Relaxed point defects in CdZn3Se4 (I-42m)

Each is one defect in a periodic cell, named by the atoms that it adds and removes. Nearby atoms may have rearranged, and its site needn't be the most stable one. Unless it was free, the lattice is the bulk crystal's, which may come from another functional.

Zn in place of one Se atom (Cd6Se23Zn19, charge +3, atomic moments summing to 0.5 μB), relaxed in r2SCAN:
48
Lattice="2.8928 -8.6785 -5.7654 2.8928 8.6785 -5.7654 8.6785 -2.8928 5.7654" pbc="T T T"
Zn 5.794 -2.909 -8.715
Zn 8.851 -0.245 -8.437
Zn 5.47 3.101 -8.414
Se 4.374 -4.387 -7.332
Se 7.105 -1.382 -7.279
Se 4.403 1.325 -7.287
Zn 6.054 -5.519 -6.148
Cd 8.719 -2.87 -5.819
Cd 2.908 -2.846 -5.792
Zn 5.791 0.022 -5.755
Zn 11.591 -0.104 -5.661
Zn 5.698 5.814 -5.673
Cd 8.696 2.902 -5.56
Se 4.402 -1.336 -4.287
Se 4.411 4.372 -4.261
Se 7.069 -4.498 -4.214
Se 12.924 -4.418 -4.243
Se 10.152 -1.381 -4.227
Se 7.141 1.332 -4.236
Zn 5.472 -6.121 -3.001
Zn 8.816 -5.806 -2.901
Zn 11.537 -2.898 -2.902
Zn 5.761 -2.755 -2.905
Zn 2.868 0.019 -2.943
Zn 5.798 2.871 -2.902
Zn 11.557 2.875 -2.893
Zn 8.64 5.776 -2.878
Zn 8.663 0.011 -2.843
Se 1.592 -1.568 -1.554
Se 4.282 1.466 -1.55
Se 10.002 -9.985 -1.542
Se 7.309 -7.259 -1.498
Se 4.312 -4.29 -1.524
Se 10.037 -4.252 -1.519
Se 7.314 -1.542 -1.513
Se 10.051 1.53 -1.52
Se 7.3 4.232 -1.514
Cd 11.297 5.503 -0.333
Zn 8.667 -2.906 -0.017
Cd 5.831 0.002 -0.011
Cd 11.534 -0.023 -0.008
Zn 8.687 2.876 -0.01
Se 10.038 -7.283 1.456
Se 4.271 -1.521 1.477
Se 10.025 -1.548 1.486
Se 7.341 1.508 1.489
Se 7.339 -4.213 1.561
Zn 8.699 -0.028 2.827

Zn in place of one Se atom (Cd6Se23Zn19, charge -3, atomic moments summing to 0.5 μB), relaxed in r2SCAN:
48
Lattice="2.8928 -8.6785 -5.7654 2.8928 8.6785 -5.7654 8.6785 -2.8928 5.7654" pbc="T T T"
Zn 5.743 2.508 -8.828
Zn 5.786 -2.747 -8.736
Se 4.411 -4.331 -7.456
Se 7.206 -1.422 -7.2
Se 4.325 1.302 -7.137
Zn 5.404 -6.235 -6.153
Cd 2.896 -3.014 -5.744
Zn 5.8 -0.057 -5.74
Cd 2.877 2.935 -5.7
Cd 8.58 -3.021 -5.586
Cd 3.188 -7.813 -5.413
Se 13.055 -4.22 -4.379
Se 7.229 1.351 -4.289
Se 4.449 4.485 -4.274
Se 6.964 -4.624 -4.247
Se 4.421 -1.438 -4.248
Se 10.243 -1.407 -4.212
Zn 4.978 -6.814 -3.899
Zn 5.878 2.943 -2.974
Zn 8.599 -5.808 -2.851
Zn 11.605 -2.973 -2.855
Zn 2.874 -0.073 -2.885
Zn 8.73 -0.008 -2.865
Zn 5.856 -8.633 -2.796
Zn 5.767 -2.995 -2.843
Se 4.372 1.51 -1.715
Se 10.039 -10.005 -1.537
Se 4.18 -4.263 -1.487
Se 10.045 -4.311 -1.491
Se 7.306 -1.532 -1.519
Se 10.053 1.571 -1.482
Se 7.309 4.31 -1.503
Se 1.443 -1.335 -1.367
Se 7.456 -7.343 -1.318
Cd 5.803 -5.735 -0.07
Zn 8.689 -2.891 -0.011
Zn 2.912 -2.785 -0.048
Cd 5.722 0.015 -0.005
Zn 8.73 3.008 0.031
Zn 8.822 -8.669 0.148
Se 7.271 1.603 1.447
Se 7.336 -4.254 1.516
Se 4.306 -1.546 1.546
Se 10.009 -1.514 1.525
Se 10.058 -7.246 1.688
Zn 8.585 0.066 2.836
Zn 5.824 -2.881 2.878
Zn 8.746 -5.662 2.986

One interstitial Zn atom (Cd12Se48Zn37, charge +2), relaxed in r2SCAN:
97
Lattice="-8.6785 -8.6785 -5.7654 8.6785 -8.6785 -5.7654 5.7856 -5.7856 11.5308" pbc="T T T"
Se 1.511 -15.837 -10.03
Zn -0.014 -14.47 -8.682
Se 1.39 -18.738 -7.298
Se 1.32 -12.907 -7.314
Cd 2.882 -14.474 -5.997
Zn -0.019 -11.561 -5.76
Zn 5.838 -11.518 -5.846
Cd -2.907 -8.689 -5.758
Cd 8.66 -8.708 -5.752
Se 4.435 -18.762 -4.272
Se -1.395 -12.934 -4.272
Se -4.427 -10.229 -4.264
Se 1.343 -10.194 -4.261
Se -1.368 -7.161 -4.268
Se 1.384 -15.981 -4.232
Se 4.392 -12.977 -4.228
Se 7.12 -10.234 -4.237
Se 4.398 -7.16 -4.243
Zn 2.89 -14.488 -2.974
Zn 2.902 -17.53 -2.862
Zn -0.167 -14.472 -2.86
Zn 5.944 -14.499 -2.858
Zn -2.926 -11.593 -2.879
Zn 8.693 -11.584 -2.906
Zn 2.875 -11.432 -2.851
Zn -5.788 -8.689 -2.931
Zn -0.012 -8.663 -2.878
Zn 5.769 -8.669 -2.894
Zn -2.89 -5.797 -2.916
Zn 2.882 -5.787 -2.867
Se 4.274 -15.857 -1.467
Se 1.502 -13.096 -1.477
Se 7.338 -13.08 -1.484
Se -1.54 -10.057 -1.529
Se 4.279 -10.026 -1.472
Se -4.235 -7.358 -1.549
Se 1.521 -7.325 -1.508
Se 7.294 -7.292 -1.527
Se -1.54 -4.291 -1.511
Se 4.251 -4.267 -1.508
Zn 8.583 -8.778 -0.129
Zn 8.695 -14.479 -0.002
Cd 5.801 -11.565 0.026
Cd 11.555 -11.608 0.006
Zn -2.891 -8.695 -0.006
Zn 2.878 -8.663 0.01
Cd 0.014 -5.791 0.002
Cd 5.748 -5.8 0.006
Zn 2.887 -2.909 -0.003
Cd 5.895 -17.498 0.122
Cd -0.127 -11.477 0.128
Zn 2.887 -14.462 0.15
Se 4.211 -18.902 1.514
Se 1.499 -15.855 1.542
Se 7.308 -15.81 1.516
Se -1.557 -13.142 1.522
Se 4.277 -13.075 1.545
Se 10.039 -13.123 1.525
Se 1.541 -10.049 1.522
Se 7.334 -10.031 1.526
Se -1.503 -7.351 1.496
Se 4.244 -7.322 1.525
Se 1.531 -4.272 1.514
Zn 2.885 -17.359 2.911
Zn 8.679 -17.361 2.855
Zn -0.012 -14.467 2.91
Zn 5.778 -14.467 2.912
Zn 11.568 -14.484 2.894
Zn -2.916 -11.619 2.902
Zn 2.884 -11.57 2.915
Zn 8.675 -11.605 2.886
Zn 0.017 -8.694 2.904
Zn 5.76 -8.692 2.886
Zn 2.883 -5.793 2.9
Se -1.365 -10.24 4.233
Se 4.41 -15.993 4.263
Se 10.171 -16.001 4.255
Se 12.919 -12.961 4.273
Se 1.362 -12.948 4.259
Se 7.142 -12.938 4.259
Se 4.418 -10.215 4.263
Se 10.171 -10.239 4.287
Se 1.363 -7.166 4.263
Se 7.119 -7.195 4.292
Se 4.411 -4.437 4.264
Cd 8.666 -14.455 5.765
Zn 0.003 -11.592 5.761
Zn 5.783 -11.573 5.77
Zn 11.547 -11.611 5.771
Cd 2.89 -8.694 5.774
Cd 8.655 -8.71 5.804
Zn 5.742 -5.813 5.773
Se 1.352 -10.222 7.273
Se 7.129 -10.222 7.301
Se 4.403 -7.172 7.294
Zn 5.778 -8.679 8.668
Se 7.306 -7.324 10.032

Se in place of one Cd atom (Cd11Se49Zn36, charge +2), relaxed in r2SCAN:
96
Lattice="-8.6785 -8.6785 -5.7654 8.6785 -8.6785 -5.7654 5.7856 -5.7856 11.5308" pbc="T T T"
Se 1.524 -15.842 -10.048
Zn -0.075 -14.432 -8.597
Se 1.372 -18.723 -7.258
Se 1.382 -12.96 -7.287
Se -4.438 -12.91 -7.271
Zn 5.753 -11.614 -5.852
Zn 0.003 -11.589 -5.772
Se -8.661 -8.676 -5.756
Cd 2.856 -8.682 -5.761
Zn 0.009 -17.352 -5.731
Cd 2.918 -14.452 -5.744
Zn -5.74 -11.605 -5.679
Se -1.355 -12.944 -4.259
Se 1.353 -10.217 -4.258
Se 7.168 -10.196 -4.28
Se 4.422 -18.732 -4.246
Se 1.379 -15.977 -4.248
Se 4.458 -12.905 -4.248
Se -4.374 -10.209 -4.245
Se -1.347 -7.149 -4.25
Se 4.385 -7.144 -4.247
Zn 2.904 -17.337 -2.882
Zn 0.004 -14.455 -2.873
Zn 5.8 -14.465 -2.879
Zn -2.857 -11.6 -2.862
Zn 2.888 -11.557 -2.891
Zn 8.765 -11.617 -2.855
Zn 0.001 -8.685 -2.874
Zn -2.893 -5.803 -2.908
Zn -5.724 -8.758 -2.829
Zn 5.74 -8.606 -2.84
Zn 2.869 -5.778 -2.847
Se 4.27 -21.62 -1.487
Se 1.564 -18.901 -1.514
Se -1.512 -15.834 -1.517
Se 4.253 -15.802 -1.508
Se 1.536 -13.084 -1.517
Se 7.333 -13.084 -1.518
Se 4.284 -10.054 -1.52
Se -1.523 -10.047 -1.507
Se -4.261 -7.31 -1.511
Se 1.535 -7.333 -1.505
Se 7.306 -7.312 -1.483
Se -1.521 -4.293 -1.516
Cd 0.016 -17.361 -0.019
Cd 5.795 -17.314 -0.012
Zn 8.707 -14.454 0.004
Zn 2.881 -14.44 0.006
Cd -5.757 -11.593 -0.006
Cd 0.019 -11.554 -0.009
Cd 5.805 -11.567 0.013
Zn -2.879 -8.694 -0.004
Zn 2.911 -8.687 -0.004
Cd 0.007 -5.831 -0.001
Cd 5.765 -5.767 0.024
Zn 2.856 -20.21 0.082
Se 4.267 -18.85 1.513
Se 1.514 -15.829 1.521
Se 7.316 -15.799 1.501
Se -1.53 -13.095 1.488
Se 4.263 -13.087 1.503
Se 10.072 -13.09 1.533
Se 1.54 -10.033 1.502
Se 7.326 -10.041 1.526
Se -1.535 -7.318 1.507
Se 4.266 -7.328 1.507
Se 1.54 -4.3 1.508
Zn 8.647 -17.353 2.847
Zn 11.543 -14.544 2.848
Zn 0.04 -14.384 2.836
Zn -2.82 -11.528 2.844
Zn 2.891 -17.333 2.904
Zn 5.782 -14.444 2.883
Zn 8.674 -11.572 2.901
Zn 2.928 -11.535 2.859
Zn 5.791 -8.675 2.887
Zn 0.033 -8.646 2.857
Zn 2.922 -5.821 2.892
Se 10.173 -15.999 4.247
Se 1.41 -12.932 4.243
Se -1.356 -10.164 4.24
Se 4.434 -4.436 4.247
Se -1.36 -15.98 4.279
Se 4.441 -15.992 4.254
Se 7.141 -12.92 4.269
Se 4.428 -10.192 4.262
Se 1.373 -7.144 4.258
Zn 0.046 -11.526 5.665
Zn 5.798 -5.802 5.742
Cd 2.936 -14.462 5.765
Zn 5.781 -11.55 5.779
Cd 2.868 -8.699 5.751
Se 1.337 -10.232 7.272
Se 7.164 -10.179 7.293
Se 4.417 -7.162 7.253
Zn 5.72 -8.711 8.612

Se in place of one Zn atom (Cd12Se49Zn35, charge +2), relaxed in r2SCAN:
96
Lattice="-8.6785 -8.6785 -5.7654 8.6785 -8.6785 -5.7654 5.7856 -5.7856 11.5308" pbc="T T T"
Se 1.547 -15.823 -10.055
Zn 0.098 -14.388 -8.728
Se 1.436 -18.785 -7.377
Se -1.42 -15.93 -7.384
Se -4.422 -12.929 -7.279
Se 1.373 -12.914 -7.274
Se 0.009 -17.359 -5.763
Cd 2.958 -14.406 -5.827
Zn 5.786 -11.582 -5.788
Zn 0 -11.544 -5.763
Cd 2.894 -8.692 -5.765
Cd -2.939 -14.414 -5.719
Se 4.444 -18.723 -4.259
Se -1.363 -12.919 -4.257
Se -4.42 -10.208 -4.262
Se 7.155 -10.205 -4.278
Se -1.362 -7.149 -4.257
Se 4.419 -7.141 -4.252
Se 1.437 -15.927 -4.16
Se 4.432 -12.927 -4.241
Se 1.362 -10.196 -4.247
Zn 8.6 -11.654 -2.963
Zn 5.705 -8.758 -2.959
Zn -5.696 -8.591 -2.959
Zn 5.787 -14.48 -2.893
Zn 2.878 -11.568 -2.893
Zn -2.895 -11.55 -2.874
Zn -0.003 -8.664 -2.878
Zn -2.872 -5.767 -2.902
Zn 2.884 -5.779 -2.872
Zn 2.98 -17.438 -2.807
Zn -0.077 -14.389 -2.803
Se 1.535 -18.883 -1.481
Se 4.258 -15.825 -1.503
Se -4.246 -13.102 -1.522
Se 1.535 -13.1 -1.506
Se 7.319 -13.117 -1.507
Se -1.518 -10.045 -1.515
Se 4.243 -10.041 -1.501
Se -4.229 -7.312 -1.508
Se 1.531 -7.307 -1.511
Se -1.519 -4.258 -1.511
Cd 5.735 -11.63 -0.05
Zn 2.921 -20.272 0.007
Cd 5.806 -17.362 -0.002
Zn -2.903 -14.451 0.024
Zn 2.889 -14.469 0.016
Zn 8.695 -14.491 -0.005
Cd -0.005 -11.563 0.011
Zn -2.859 -8.684 0
Zn 2.864 -8.669 0.003
Cd -0.004 -5.791 -0.009
Zn 2.887 -2.887 -0.008
Cd -5.725 -11.627 0.055
Se 4.258 -18.883 1.516
Se 1.533 -15.824 1.52
Se 7.314 -15.824 1.505
Se -1.521 -13.097 1.508
Se 4.253 -13.103 1.525
Se 10.056 -13.122 1.508
Se 1.527 -10.039 1.511
Se -1.523 -7.309 1.511
Se 4.249 -7.313 1.508
Se 1.537 -4.259 1.509
Se 7.258 -10.118 1.615
Zn 2.894 -17.345 2.89
Zn 8.699 -17.337 2.863
Zn -0.001 -14.457 2.885
Zn 5.791 -14.469 2.882
Zn 11.597 -14.491 2.894
Zn -2.874 -11.59 2.896
Zn 2.879 -11.562 2.881
Zn -0.001 -8.674 2.878
Zn 2.884 -5.783 2.897
Zn 8.772 -11.654 2.961
Zn 5.712 -8.609 2.96
Se -1.354 -15.996 4.247
Se 1.37 -12.934 4.249
Se -1.364 -10.201 4.246
Se 1.376 -7.158 4.248
Se 4.423 -15.989 4.254
Se 10.208 -15.987 4.256
Se 7.152 -12.934 4.258
Se 12.942 -12.941 4.253
Se 4.426 -10.215 4.254
Se 7.152 -7.152 4.28
Cd -2.875 -14.469 5.734
Zn 0.037 -11.536 5.738
Cd 2.9 -14.451 5.756
Zn 5.792 -11.571 5.779
Cd 2.9 -8.669 5.769
Cd 8.679 -8.679 5.805
Se 1.377 -10.197 7.273
Se 7.149 -10.211 7.285
Se 4.429 -7.16 7.275
Zn 5.789 -8.68 8.653

One Zn vacancy (Cd12Se48Zn35, charge -2), relaxed in r2SCAN:
95
Lattice="-8.6785 -8.6785 -5.7654 8.6785 -8.6785 -5.7654 5.7856 -5.7856 11.5308" pbc="T T T"
Cd 0.065 -17.276 -11.44
Se 1.481 -15.745 -9.931
Se -1.287 -15.951 -7.37
Se 1.272 -12.987 -7.38
Se 1.364 -18.706 -7.283
Se -4.409 -12.941 -7.283
Cd -2.817 -14.536 -5.868
Cd 2.804 -14.392 -5.86
Zn 0.071 -11.626 -5.841
Zn 5.776 -11.554 -5.747
Cd 2.9 -8.679 -5.742
Se 1.349 -15.995 -4.303
Se 4.401 -12.955 -4.27
Se -1.364 -12.948 -4.299
Se -4.419 -10.216 -4.262
Se 1.344 -10.21 -4.261
Se 7.138 -10.183 -4.258
Se -1.385 -7.152 -4.259
Se 4.407 -18.716 -4.247
Se 4.422 -7.153 -4.248
Zn -5.834 -8.626 -2.973
Zn 2.862 -17.323 -2.898
Zn -0.003 -14.472 -2.933
Zn 5.767 -14.456 -2.871
Zn -2.876 -11.587 -2.925
Zn 2.886 -11.57 -2.905
Zn 8.667 -11.533 -2.888
Zn -0.004 -8.676 -2.891
Zn -2.921 -5.782 -2.876
Zn 2.909 -5.783 -2.887
Zn 5.831 -8.627 -2.802
Se 4.255 -21.603 -1.473
Se 4.263 -15.844 -1.5
Se -4.26 -13.093 -1.517
Se 1.52 -13.109 -1.529
Se 7.31 -13.088 -1.515
Se 4.242 -10.05 -1.519
Se -1.54 -10.042 -1.513
Se -4.283 -7.313 -1.511
Se 1.524 -7.311 -1.51
Se -1.536 -4.256 -1.503
Zn 8.58 -8.648 -0.062
Cd 0 -17.353 -0.007
Zn 2.887 -14.476 -0.009
Zn 8.66 -14.474 0.005
Cd -0.004 -11.582 -0.012
Cd 5.771 -11.566 -0.004
Cd 11.552 -11.553 -0.011
Zn -2.92 -8.662 -0.003
Zn 2.896 -8.686 0
Cd -0.009 -5.788 0.005
Zn 2.907 -2.909 -0.02
Zn 2.92 -20.166 0.061
Cd 5.702 -17.441 0.087
Se 1.512 -15.819 1.51
Se 7.302 -15.848 1.5
Se -1.539 -13.089 1.518
Se 4.254 -13.11 1.508
Se 10.037 -13.099 1.513
Se 7.3 -10.051 1.515
Se 1.516 -10.046 1.512
Se -1.537 -7.315 1.52
Se 4.265 -7.296 1.485
Se 1.518 -4.25 1.508
Se 4.292 -18.97 1.599
Zn 2.93 -17.413 2.794
Zn -0.007 -14.463 2.894
Zn 5.785 -14.497 2.887
Zn 11.578 -14.446 2.917
Zn -2.905 -11.559 2.919
Zn 2.892 -11.577 2.88
Zn 8.667 -11.564 2.893
Zn -0.029 -8.704 2.908
Zn 5.774 -8.671 2.866
Zn 2.893 -5.784 2.868
Zn 8.609 -17.388 2.973
Se 4.41 -16.011 4.239
Se 1.37 -12.933 4.249
Se 10.199 -10.201 4.246
Se 7.144 -7.146 4.244
Se 10.204 -15.982 4.258
Se 7.146 -12.948 4.26
Se -1.368 -10.217 4.298
Se 4.413 -10.201 4.254
Se 1.364 -7.155 4.251
Cd 2.89 -14.489 5.742
Zn -0.033 -11.661 5.83
Zn 5.781 -11.577 5.766
Cd 2.87 -8.694 5.787
Zn 5.779 -5.78 5.765
Se 1.342 -10.199 7.29
Se 7.143 -10.201 7.276
Se 4.413 -7.146 7.278
Zn 5.782 -8.669 8.665
Se 7.298 -7.302 10.038

One Cd vacancy (Cd11Se48Zn36, charge -2), relaxed in r2SCAN:
95
Lattice="-8.6785 -8.6785 -5.7654 8.6785 -8.6785 -5.7654 5.7856 -5.7856 11.5308" pbc="T T T"
Se 1.385 -15.983 -10.171
Zn 0.083 -14.563 -8.739
Se 1.355 -12.957 -7.299
Se -4.435 -12.919 -7.285
Cd 2.908 -14.453 -5.779
Zn 0.008 -11.589 -5.782
Zn 5.872 -11.489 -5.704
Se 7.297 -10.074 -4.404
Se 1.364 -15.986 -4.266
Se -1.378 -12.937 -4.263
Se 4.437 -12.921 -4.263
Se -4.452 -10.207 -4.265
Se 1.362 -10.203 -4.265
Se 4.45 -7.159 -4.257
Se -1.379 -7.15 -4.258
Se 4.424 -18.736 -4.244
Zn 8.603 -11.491 -2.966
Zn 5.877 -8.766 -2.975
Zn -5.867 -8.606 -2.968
Zn 2.889 -17.362 -2.893
Zn -0.006 -14.46 -2.887
Zn 5.779 -14.453 -2.873
Zn -2.918 -11.553 -2.902
Zn 2.9 -11.569 -2.892
Zn -0.004 -8.67 -2.881
Zn -2.899 -5.765 -2.866
Zn 2.914 -5.789 -2.914
Se 1.544 -18.898 -1.509
Se -1.525 -15.828 -1.5
Se 4.255 -15.835 -1.503
Se 1.523 -13.092 -1.51
Se 7.324 -13.087 -1.525
Se -1.531 -10.044 -1.508
Se 4.271 -10.037 -1.533
Se 10.044 -10.045 -1.528
Se -4.272 -7.324 -1.531
Se 1.53 -7.306 -1.514
Se 7.311 -7.319 -1.53
Se -1.527 -4.229 -1.519
Se 4.4 -21.755 -1.361
Zn 2.812 -2.813 -0.087
Cd 5.785 -17.392 0.004
Zn 2.882 -14.471 0.008
Zn 8.677 -14.45 0.008
Cd -0.023 -11.586 0.022
Cd 5.786 -11.572 -0.017
Cd 11.554 -11.557 -0.004
Zn -2.913 -8.67 0.003
Zn 2.9 -8.691 -0.012
Zn 8.679 -8.682 -0.03
Cd -0.007 -5.754 -0.007
Cd 5.781 -5.789 -0.041
Se 4.264 -18.918 1.509
Se 1.514 -15.821 1.528
Se 7.31 -15.832 1.513
Se -1.535 -13.102 1.529
Se 4.253 -13.091 1.515
Se 10.053 -13.1 1.524
Se 1.522 -10.042 1.51
Se 7.308 -10.037 1.507
Se -1.529 -7.308 1.511
Se 4.253 -7.303 1.503
Se 1.521 -4.228 1.498
Zn 2.904 -17.378 2.854
Zn 8.694 -17.357 2.906
Zn 5.785 -14.462 2.89
Zn 2.87 -11.578 2.91
Zn 8.684 -11.564 2.877
Zn -0.018 -8.689 2.907
Zn 5.78 -8.666 2.884
Zn 2.868 -5.756 2.864
Zn -0.088 -14.548 2.966
Zn 11.654 -14.373 2.968
Zn -2.98 -11.656 2.966
Se 10.235 -15.989 4.248
Se 4.412 -15.993 4.254
Se 1.331 -12.937 4.254
Se 7.154 -12.932 4.264
Se -1.372 -10.235 4.253
Se 4.413 -10.197 4.261
Se 1.366 -7.147 4.259
Se 4.416 -4.417 4.253
Zn 11.652 -11.655 5.696
Cd 2.854 -14.465 5.76
Cd 8.717 -14.468 5.76
Zn -0.092 -11.653 5.84
Zn 5.786 -11.558 5.78
Cd 2.885 -8.673 5.8
Cd 8.693 -8.695 5.775
Zn 5.775 -5.778 5.788
Se 1.34 -10.223 7.272
Se 7.14 -10.189 7.295
Se 4.413 -7.144 7.292
Zn 5.863 -8.582 8.732
Se 7.167 -7.165 10.168
